Relaxed structures: Fm-3m SrF2(110) on I-42d CuGaS2(101)

4 cells of SrF2(110) on 3 of CuGaS2(101), with [1-11] along [1-3-1]; the film is strained by +1.6% and −2.5% in the plane and +0.6% along its normal. The learned potential PET-MAD placed the film on the substrate, for up to three pairs of terminations. DFT then relaxed up to 6 Å on each side of the interface, with the rest of the substrate held and the rest of the film rigid, and the same atoms of each slab alone.

The interface (30 Cu, 72 F, 30 Ga, 60 S and 36 Sr atoms), relaxed in r2SCAN+rVV10:
228
Lattice="7.9583 5.8653 0 -7.9583 5.8653 0 0 0 56" pbc="T T F"
S -1.647 1.563 7.347
S -4.299 7.428 7.347
S 1.006 7.428 7.347
Cu -0.073 0.267 7.901
Cu -2.726 6.132 7.901
Cu 2.58 6.132 7.901
Cu -0.305 2.854 8.553
Cu -2.958 8.719 8.553
Cu 2.348 8.719 8.553
S -6.537 4.95 8.853
S -1.231 4.95 8.853
S 4.074 4.95 8.853
Ga -5.22 6.821 9.304
Ga 0.085 6.821 9.304
Ga 5.391 6.821 9.304
S 1.361 2.685 10.01
S -1.292 8.55 10.01
S 4.013 8.55 10.01
Ga -2.66 4.486 10.599
Ga 2.645 4.486 10.599
Ga -0.008 10.351 10.599
S -3.987 6.245 11.184
S 1.318 6.245 11.184
S 6.624 6.245 11.184
Cu 0.001 2.138 11.761
Cu -2.652 8.004 11.761
Cu 2.654 8.004 11.761
S -1.324 3.899 12.36
S 3.982 3.899 12.36
S 1.329 9.764 12.36
Cu -5.306 5.665 12.952
Cu 0 5.665 12.952
Cu 5.306 5.665 12.952
S 1.326 1.565 13.541
S -1.326 7.43 13.541
S 3.979 7.43 13.541
Ga -2.653 3.332 14.135
Ga 2.653 3.332 14.135
Ga 0 9.197 14.135
S -3.982 5.098 14.726
S 1.324 5.098 14.726
S 6.629 5.098 14.726
Ga 0 0.999 15.318
Ga -2.653 6.865 15.318
Ga 2.653 6.865 15.318
S -1.326 2.767 15.911
S -3.979 8.632 15.911
S 1.326 8.632 15.911
Cu -5.306 4.532 16.501
Cu 0 4.532 16.501
Cu 5.306 4.532 16.501
S -6.629 6.298 17.092
S -1.324 6.298 17.092
S 3.982 6.298 17.092
Cu -2.653 2.199 17.684
Cu 2.653 2.199 17.684
Cu 0 8.065 17.684
S -3.979 3.964 18.273
S 1.326 3.964 18.273
S -1.326 9.83 18.273
Ga -2.653 5.732 18.867
Ga 2.653 5.732 18.867
Ga 0 11.597 18.867
S -1.329 1.633 19.458
S -3.982 7.498 19.458
S 1.324 7.498 19.458
Ga 0 3.399 20.05
Ga -2.653 9.264 20.05
Ga 2.653 9.264 20.05
S -6.632 5.166 20.643
S -1.326 5.166 20.643
S 3.979 5.166 20.643
Cu -5.306 6.931 21.233
Cu 0 6.932 21.233
Cu 5.306 6.931 21.233
S 1.329 2.832 21.824
S -1.324 8.698 21.824
S 3.982 8.698 21.824
Cu -2.653 4.599 22.416
Cu 2.653 4.599 22.416
Cu 0 10.464 22.416
S -3.979 6.364 23.005
S 1.326 6.364 23.005
S 6.632 6.364 23.005
Ga 0 2.266 23.599
Ga -2.653 8.131 23.599
Ga 2.653 8.131 23.599
S -1.329 4.032 24.19
S 3.977 4.032 24.19
S 1.324 9.898 24.19
Ga -5.302 5.797 24.773
Ga 0.01 5.799 24.797
Ga 5.309 5.794 24.779
S 1.322 1.685 25.374
S -1.327 7.557 25.38
S 3.973 7.554 25.387
Cu 2.614 3.479 25.941
Cu -2.65 3.456 26.003
Cu -0.01 9.329 25.954
S -3.987 5.235 26.547
S 6.616 5.222 26.556
S 1.341 5.257 26.581
Cu 0.062 1.038 27.173
Cu -2.608 6.948 27.181
Cu 2.694 7.018 27.24
S -1.192 2.882 27.658
S -3.977 8.72 27.651
S 1.344 8.808 27.718
Ga 5.266 4.634 28.31
Ga -5.322 4.75 28.355
Ga 0.058 4.705 28.415
Ga -3.033 2.506 28.824
S -6.659 6.437 29.036
S -1.313 6.427 28.991
S 3.963 6.387 29.061
Ga 2.627 2.401 29.39
Ga -0.124 8.34 29.374
S -3.954 4.085 30.018
S 1.33 4.05 30.134
S -1.54 9.888 30.098
F -4.448 7.652 30.947
F 0.755 7.958 30.95
Sr -2.349 6.344 31.997
F -0.338 1.96 32.249
Sr 1.968 6.284 32.199
Sr -6.38 6.375 32.246
F 3.853 4.814 32.309
Sr 5.748 6.317 32.33
F 3.841 7.75 32.366
F -0.263 5.452 32.483
F -0.229 10.812 32.488
F -4.315 5.358 32.645
F -2.239 7.878 33.905
F 1.856 2.006 34.135
Sr -0.245 3.53 34.138
Sr -4.241 3.472 34.211
F -2.244 4.934 34.236
F 1.635 7.822 34.164
F -2.205 1.998 34.318
Sr 3.768 3.528 34.319
F 1.806 4.934 34.287
Sr -0.248 9.369 34.346
F -6.261 4.929 34.371
F 5.729 4.956 34.388
F -0.189 2.066 36.262
F -4.217 4.929 36.313
F -0.242 4.928 36.283
F 3.733 4.95 36.33
Sr -6.196 6.428 36.296
Sr -2.235 6.361 36.255
Sr 1.729 6.416 36.288
Sr 5.736 6.465 36.332
F -4.169 7.898 36.276
F -0.297 7.886 36.297
F 3.694 7.907 36.286
F -0.246 10.815 36.347
F -2.233 2.004 38.346
F 1.746 2.004 38.346
Sr -4.223 3.49 38.346
Sr -0.244 3.49 38.346
Sr 3.735 3.49 38.346
F -6.212 4.975 38.346
F -2.233 4.975 38.346
F 1.746 4.975 38.346
F 5.725 4.975 38.346
F -2.233 7.87 38.346
F 1.746 7.87 38.346
Sr -0.244 9.355 38.346
F -0.244 2.043 40.399
F -4.223 4.937 40.399
F -0.244 4.937 40.399
F 3.735 4.937 40.399
Sr -6.212 6.423 40.399
Sr -2.233 6.423 40.399
Sr 1.746 6.423 40.399
Sr 5.725 6.423 40.399
F -4.223 7.908 40.399
F -0.244 7.908 40.399
F 3.736 7.908 40.399
F -0.244 10.802 40.399
F -2.233 2.004 42.452
F 1.746 2.004 42.452
Sr -4.223 3.49 42.452
Sr -0.244 3.49 42.452
Sr 3.735 3.49 42.452
F -6.212 4.975 42.452
F -2.233 4.975 42.452
F 1.746 4.975 42.452
F 5.725 4.975 42.452
F -2.233 7.87 42.452
F 1.746 7.87 42.452
Sr -0.244 9.355 42.452
F -0.243 2.044 44.517
F -4.222 4.934 44.519
F -0.243 4.934 44.519
F 3.736 4.934 44.519
Sr -6.213 6.423 44.483
Sr -2.233 6.423 44.483
Sr 1.746 6.423 44.483
Sr 5.725 6.423 44.483
F -4.222 7.909 44.517
F -0.243 7.909 44.517
F 3.736 7.909 44.517
F -0.243 10.799 44.519
F -2.232 2.009 46.528
F 1.747 2.009 46.528
F -6.211 4.97 46.529
F -2.232 4.97 46.529
F 1.747 4.97 46.529
F 5.726 4.97 46.529
F -2.232 7.874 46.528
F 1.747 7.874 46.528
Sr -4.223 3.49 46.623
Sr -0.244 3.49 46.623
Sr 3.735 3.49 46.623
Sr -0.244 9.356 46.623
Sr -6.212 6.422 48.45
Sr -2.233 6.422 48.45
Sr 1.746 6.422 48.45
Sr 5.725 6.422 48.45
F -0.243 1.945 48.591
F -4.222 5.036 48.599
F -0.243 5.036 48.599
F 3.736 5.036 48.599
F -4.222 7.81 48.591
F -0.243 7.81 48.591
F 3.736 7.81 48.591
F -0.243 10.901 48.599

The strained slab of Fm-3m SrF2(110) alone (72 F and 36 Sr atoms), relaxed in r2SCAN+rVV10:
108
Lattice="7.9583 5.8653 0 -7.9583 5.8653 0 0 0 30.24" pbc="T T F"
F -0.255 1.944 6.927
F -4.234 5.036 6.919
F -0.255 5.037 6.92
F 3.724 5.034 6.92
F -4.234 7.812 6.926
F -0.254 7.81 6.928
F 3.725 7.811 6.926
F -0.254 10.902 6.922
Sr -6.224 6.423 7.072
Sr -2.245 6.424 7.072
Sr 1.735 6.424 7.073
Sr 5.713 6.423 7.073
Sr -4.236 3.492 8.889
Sr -0.258 3.492 8.89
Sr 3.721 3.492 8.892
Sr -0.257 9.357 8.893
F -2.245 2.012 8.99
F 1.734 2.012 8.99
F -6.225 4.971 8.989
F -2.245 4.971 8.988
F 1.733 4.971 8.99
F 5.712 4.971 8.989
F -2.246 7.877 8.99
F 1.735 7.878 8.99
F -0.256 2.044 11.005
F -4.235 4.935 11.004
F -0.257 4.936 11.004
F 3.723 4.935 11.004
Sr -6.225 6.423 11.038
Sr -2.247 6.423 11.038
Sr 1.733 6.423 11.038
Sr 5.711 6.423 11.038
F -4.236 7.909 11.005
F -0.256 7.909 11.005
F 3.723 7.908 11.005
F -0.256 10.801 11.004
F -2.246 2.005 13.068
F 1.733 2.005 13.068
Sr -4.236 3.49 13.068
Sr -0.256 3.49 13.068
Sr 3.723 3.49 13.068
F -6.225 4.976 13.068
F -2.246 4.976 13.068
F 1.733 4.976 13.068
F 5.712 4.976 13.068
F -2.246 7.87 13.068
F 1.733 7.87 13.068
Sr -0.256 9.355 13.068
F -0.257 2.043 15.121
F -4.236 4.937 15.121
F -0.257 4.937 15.121
F 3.722 4.937 15.121
Sr -6.225 6.423 15.121
Sr -2.246 6.423 15.121
Sr 1.733 6.423 15.121
Sr 5.712 6.423 15.121
F -4.236 7.908 15.121
F -0.257 7.908 15.121
F 3.723 7.908 15.121
F -0.257 10.802 15.121
F -2.246 2.005 17.174
F 1.733 2.005 17.174
Sr -4.236 3.49 17.174
Sr -0.256 3.49 17.174
Sr 3.723 3.49 17.174
F -6.225 4.976 17.174
F -2.246 4.976 17.174
F 1.733 4.976 17.174
F 5.712 4.976 17.174
F -2.246 7.87 17.174
F 1.733 7.87 17.174
Sr -0.256 9.355 17.174
F -0.256 2.044 19.239
F -4.235 4.934 19.241
F -0.256 4.934 19.241
F 3.723 4.934 19.241
Sr -6.226 6.423 19.204
Sr -2.246 6.423 19.204
Sr 1.733 6.423 19.204
Sr 5.712 6.423 19.204
F -4.235 7.909 19.239
F -0.256 7.909 19.239
F 3.723 7.909 19.239
F -0.256 10.8 19.241
F -2.245 2.009 21.25
F 1.734 2.009 21.25
F -2.245 7.875 21.25
F 1.734 7.875 21.25
Sr -4.236 3.49 21.345
Sr -0.257 3.49 21.345
Sr 3.722 3.49 21.345
F -6.224 4.971 21.251
F -2.245 4.971 21.251
F 1.734 4.971 21.251
F 5.713 4.971 21.251
Sr -0.257 9.356 21.345
Sr -6.225 6.422 23.172
Sr -2.246 6.422 23.172
Sr 1.733 6.422 23.172
Sr 5.712 6.422 23.172
F -0.256 1.945 23.313
F -4.235 5.036 23.321
F -0.256 5.036 23.321
F 3.724 5.036 23.321
F -4.235 7.81 23.313
F -0.256 7.81 23.313
F 3.724 7.81 23.313
F -0.256 10.901 23.321

The interface (30 Cu, 72 F, 30 Ga, 60 S and 36 Sr atoms), relaxed in r2SCAN+rVV10:
228
Lattice="7.9583 5.8653 0 -7.9583 5.8653 0 0 0 56" pbc="T T F"
S -6.631 5.031 7.394
S -1.326 5.031 7.394
S 3.98 5.031 7.394
S 1.266 2.735 8.381
S -1.387 8.601 8.381
S 3.919 8.601 8.381
Ga -5.686 6.636 8.52
Ga -0.381 6.636 8.52
Ga 4.925 6.636 8.52
Ga -2.661 4.394 9.074
Ga 2.645 4.394 9.074
Ga -0.008 10.259 9.074
S -3.904 6.236 9.803
S 1.401 6.236 9.803
S 6.707 6.236 9.803
Cu 0.099 2.175 10.262
Cu -2.554 8.04 10.262
Cu 2.752 8.04 10.262
S -1.339 3.873 10.904
S 3.967 3.873 10.904
S 1.314 9.738 10.904
Cu -5.339 5.646 11.485
Cu -0.033 5.646 11.485
Cu 5.272 5.646 11.485
S 1.327 1.569 12.097
S -1.326 7.435 12.097
S 3.98 7.435 12.097
Ga -2.653 3.332 12.686
Ga 2.653 3.332 12.686
Ga 0 9.197 12.686
S -3.982 5.098 13.278
S 1.324 5.098 13.278
S 6.629 5.098 13.278
Ga 0 0.999 13.869
Ga -2.653 6.865 13.869
Ga 2.653 6.865 13.869
S -1.326 2.767 14.463
S -3.979 8.632 14.463
S 1.326 8.632 14.463
Cu -5.306 4.532 15.052
Cu 0 4.532 15.052
Cu 5.306 4.532 15.052
S -6.629 6.298 15.643
S -1.324 6.298 15.643
S 3.982 6.298 15.643
Cu -2.653 2.199 16.235
Cu 2.653 2.199 16.235
Cu 0 8.065 16.235
S -3.979 3.964 16.824
S 1.326 3.964 16.824
S -1.326 9.83 16.824
Ga -2.653 5.732 17.418
Ga 2.653 5.732 17.418
Ga 0 11.597 17.418
S -1.329 1.633 18.009
S -3.982 7.498 18.009
S 1.324 7.498 18.009
Ga 0 3.399 18.601
Ga -2.653 9.264 18.601
Ga 2.653 9.264 18.601
S -6.632 5.166 19.195
S -1.326 5.166 19.195
S 3.979 5.166 19.195
Cu -5.306 6.931 19.784
Cu 0 6.932 19.784
Cu 5.306 6.931 19.784
S 1.329 2.832 20.375
S -1.324 8.698 20.375
S 3.982 8.698 20.375
Cu -2.653 4.599 20.967
Cu 2.653 4.599 20.967
Cu 0 10.464 20.967
S -3.979 6.364 21.556
S 1.326 6.364 21.556
S 6.632 6.364 21.556
Ga 0 2.266 22.15
Ga -2.653 8.131 22.15
Ga 2.653 8.131 22.15
S -1.329 4.032 22.741
S 3.977 4.032 22.741
S 1.324 9.898 22.741
Ga -5.306 5.798 23.333
Ga 0 5.798 23.333
Ga 5.306 5.799 23.333
S 1.326 1.701 23.926
S -1.326 7.566 23.926
S 3.979 7.566 23.926
Cu -2.653 3.466 24.516
Cu 2.653 3.466 24.516
Cu 0 9.331 24.516
S -3.967 5.239 25.104
S 1.332 5.219 25.11
S 6.644 5.245 25.108
Cu 0.04 1.125 25.748
Cu -2.676 7.024 25.699
Cu 2.638 6.994 25.681
S -1.32 2.892 26.269
S 3.952 2.919 26.301
S 1.366 8.799 26.25
Ga 0.022 4.623 26.897
Ga -5.277 4.675 26.897
Ga 5.299 4.656 26.866
S 3.967 6.431 27.436
S -1.247 6.453 27.378
S -6.524 6.498 27.503
Ga 0.077 8.214 28.039
Ga -2.604 2.296 28.072
Ga 2.791 2.378 28.217
S -1.279 9.976 28.603
Cu -0.314 0.265 28.746
S -3.897 4.133 28.668
S 1.29 4.106 28.784
Cu 2.303 6.144 28.847
Cu -2.891 6.152 28.782
S -1.642 1.579 29.938
S 1.077 7.649 29.935
Cu -0.304 3.308 30.042
S -3.971 7.649 30.002
Cu 2.703 9.059 30.077
Cu -2.229 8.888 30.332
F -1.067 4.104 31.883
F -1.325 9.837 31.908
F -5.152 4.04 31.985
F 2.751 4.189 32.212
Sr -7.193 5.512 32.24
Sr -3.188 5.584 32.231
Sr 4.723 5.605 32.262
Sr 0.825 5.652 32.262
F -1.24 6.947 32.255
F 2.834 7.029 32.262
F -5.247 6.751 32.519
F 6.782 6.728 32.61
Sr -1.19 2.63 34.221
Sr 2.766 2.655 34.17
F -3.163 4.138 34.157
F 4.799 4.146 34.206
F 0.736 4.165 34.214
F -3.176 7.034 34.246
F 0.793 7.062 34.248
Sr -1.222 8.492 34.172
Sr 2.785 8.516 34.191
F 0.766 9.986 34.158
F 0.794 1.193 34.313
F 4.725 7.059 34.287
F -5.182 4.108 36.233
F 2.771 4.108 36.247
F -1.193 9.963 36.246
F -1.213 1.21 36.283
F -1.217 4.106 36.264
Sr -7.172 5.598 36.275
Sr -3.196 5.599 36.272
Sr 0.783 5.591 36.28
Sr 4.764 5.587 36.278
F -5.17 7.078 36.282
F -1.203 7.077 36.26
F 2.764 7.081 36.274
F 0.784 1.175 38.312
Sr -1.205 2.661 38.312
Sr 2.774 2.661 38.312
F -3.195 4.146 38.312
F 0.784 4.146 38.312
F 4.763 4.146 38.312
F -3.195 7.041 38.312
F 0.784 7.041 38.312
F 4.763 7.041 38.312
Sr -1.205 8.526 38.312
Sr 2.774 8.526 38.312
F 0.784 10.012 38.312
F -1.206 1.214 40.365
F -5.185 4.108 40.366
F -1.206 4.108 40.366
F 2.773 4.108 40.366
Sr -7.174 5.593 40.365
Sr -3.195 5.593 40.365
Sr 0.784 5.593 40.365
Sr 4.763 5.593 40.365
F -5.185 7.079 40.365
F -1.206 7.079 40.365
F 2.774 7.079 40.365
F -1.206 9.973 40.366
F 0.784 1.175 42.419
Sr -1.205 2.661 42.419
Sr 2.774 2.661 42.419
F -3.195 4.146 42.419
F 0.784 4.146 42.419
F 4.763 4.146 42.419
F -3.195 7.041 42.419
F 0.784 7.041 42.419
F 4.763 7.041 42.419
Sr -1.205 8.526 42.419
Sr 2.774 8.526 42.419
F 0.784 10.012 42.419
Sr -7.175 5.593 44.449
Sr -3.195 5.593 44.449
Sr 0.784 5.593 44.449
Sr 4.763 5.593 44.449
F -1.205 1.215 44.484
F -5.184 4.105 44.486
F -1.205 4.105 44.486
F 2.774 4.105 44.486
F -5.184 7.08 44.484
F -1.205 7.08 44.484
F 2.774 7.08 44.484
F -1.205 9.97 44.486
F 0.785 1.18 46.494
F -3.194 4.141 46.496
F 0.785 4.141 46.496
F 4.764 4.141 46.496
F -3.194 7.045 46.494
F 0.785 7.045 46.494
F 4.764 7.045 46.494
F 0.785 10.007 46.496
Sr -1.206 2.661 46.59
Sr 2.773 2.661 46.59
Sr -1.206 8.527 46.59
Sr 2.773 8.527 46.59
Sr -7.174 5.593 48.416
Sr -3.195 5.593 48.416
Sr 0.784 5.593 48.416
Sr 4.763 5.593 48.416
F -1.205 1.115 48.557
F -5.184 4.207 48.565
F -1.204 4.207 48.565
F 2.775 4.207 48.565
F -5.184 6.981 48.557
F -1.205 6.981 48.557
F 2.775 6.981 48.557
F -1.204 10.072 48.565
